Relaxed surfaces of CaFCl (P4/nmm)

Miller indices refer to the conventional cell with roughly a = 3.9 Å, c = 6.8 Å. A slab's termination, or an adsorbate's site, needn't be the most stable one. Unless it was free, the lattice is the bulk crystal's, which may come from another functional.

A (001) slab (4 Ca, 4 Cl and 4 F atoms), relaxed in r2SCAN:
12
Lattice="3.8672 0 0 0 3.8672 0 0 0 26.7486" pbc="T T F"
Cl 2.9 2.9 7.432
Ca 0.967 0.967 8.623
F 2.9 0.967 9.938
F 0.967 2.9 9.938
Ca 2.9 2.9 11.263
Cl 0.967 0.967 12.366
Cl 2.9 2.9 14.383
Ca 0.967 0.967 15.486
F 2.9 0.967 16.811
F 0.967 2.9 16.811
Ca 2.9 2.9 18.126
Cl 0.967 0.967 19.317
